Relaxed structures: LaScO3/La0.5Bi0.5ScO3 on LaInO3(001)

Each layer is strained to the substrate's lattice, and an alloy is one ordered cell. In a superlattice, the layers' middles were held while the interfaces relaxed.

Bulk LaScO3, strained in its (001) plane, started from a⁻a⁻c⁻ tilts (LaScO3), relaxed in r2SCAN:
{"group": "C2/c", "cell": {"a": 9.85, "b": 5.839, "c": 5.839, "beta": 125.69}, "sites": [["La", "4e", 0, 0.2432, 0.75], ["O", "4e", 0, 0.1641, 0.25], ["O", "8f", 0.211, 0.4465, 0.1582], ["Sc", "4d", 0.25, 0.25, 0.5]]}

A superlattice of the two layers (6 Bi, 18 La, 72 O and 24 Sc atoms), relaxed in r2SCAN:
120
Lattice="5.839 0 0 0 5.839 0 0 0 47.83" pbc="T T T"
Sc 0.015 0.041 0.011
O 4.057 1.127 0.346
O 4.704 4.043 0.444
O 0.581 0.146 1.998
Bi 5.763 2.794 1.984
O 2.247 3.125 1.989
La 2.927 5.593 1.983
O 4.668 4.076 3.474
O 4.019 1.124 3.63
Sc 5.838 0.012 3.979
Sc 2.908 2.918 3.979
O 1.792 4.7 4.346
O 1.156 1.768 4.471
La 2.912 0.246 5.968
O 3.59 2.745 5.967
Bi 0.069 3.102 5.973
O 5.258 5.627 5.969
O 1.157 1.771 7.47
O 1.804 4.708 7.609
Sc 0 0 7.958
Sc 2.92 2.92 7.958
O 4.035 1.131 8.307
O 4.682 4.068 8.446
O 0.576 0.204 9.947
Bi 5.774 2.746 9.947
O 2.251 3.098 9.947
La 2.927 5.594 9.947
O 4.682 4.068 11.449
O 4.035 1.131 11.588
Sc 0 0 11.937
Sc 2.92 2.92 11.937
O 1.804 4.708 12.286
O 1.157 1.771 12.425
La 2.912 0.245 13.926
O 3.588 2.741 13.926
Bi 0.065 3.093 13.926
O 5.263 5.635 13.926
O 1.158 1.77 15.428
O 1.806 4.708 15.567
Sc 2.918 2.92 15.918
Sc 0.002 5.836 15.916
O 4.042 1.134 16.267
O 4.682 4.068 16.403
O 0.583 0.211 17.906
Bi 5.768 2.734 17.901
O 2.251 3.092 17.908
La 2.931 5.595 17.907
O 4.683 4.071 19.404
O 4.05 1.14 19.528
Sc 2.93 2.921 19.896
Sc 0.003 5.826 19.896
O 1.821 4.714 20.245
O 1.173 1.76 20.402
La 2.912 0.243 21.893
O 3.592 2.712 21.887
Bi 0.074 3.042 21.893
O 5.259 5.691 21.877
O 1.134 1.795 23.433
O 1.783 4.712 23.531
Sc 2.94 2.947 23.891
Sc 5.825 5.797 23.866
O 4.093 1.189 24.293
O 4.615 4.135 24.345
O 0.584 0.223 25.862
La 5.789 2.657 25.879
O 2.329 3.093 25.872
La 2.958 5.594 25.881
O 4.13 1.193 27.462
O 4.641 4.105 27.464
Sc 2.922 2.917 27.872
Sc 5.838 5.835 27.87
O 1.206 1.723 28.29
O 1.72 4.647 28.276
La 2.873 0.246 29.867
O 3.509 2.716 29.868
La 0.045 3.163 29.865
O 5.251 5.636 29.866
O 1.202 1.729 31.447
O 1.717 4.648 31.447
Sc 0 0 31.863
Sc 2.92 2.92 31.863
O 4.122 1.191 32.279
O 4.637 4.11 32.279
O 0.591 0.202 33.859
La 5.793 2.673 33.859
O 2.329 3.122 33.859
La 2.966 5.592 33.859
O 4.122 1.191 35.439
O 4.637 4.11 35.439
Sc 0 0 35.855
Sc 2.92 2.92 35.855
O 1.202 1.729 36.271
O 1.717 4.648 36.271
La 2.873 0.247 37.851
O 3.51 2.717 37.851
La 0.046 3.166 37.851
O 5.248 5.637 37.851
O 1.202 1.73 39.431
O 1.718 4.65 39.432
Sc 0 0.001 39.847
Sc 2.921 2.92 39.846
O 4.121 1.191 40.264
O 4.638 4.111 40.262
O 0.588 0.203 41.843
La 5.795 2.676 41.844
O 2.33 3.124 41.84
La 2.965 5.593 41.842
O 4.119 1.192 43.432
O 4.633 4.116 43.419
Sc 0.001 0.004 43.838
Sc 2.917 2.923 43.836
O 1.197 1.735 44.244
O 1.71 4.647 44.246
La 2.882 0.246 45.827
O 3.51 2.745 45.835
La 0.05 3.182 45.828
O 5.255 5.615 45.845
O 1.225 1.702 47.361
O 1.745 4.649 47.413
Sc 2.898 2.891 47.815
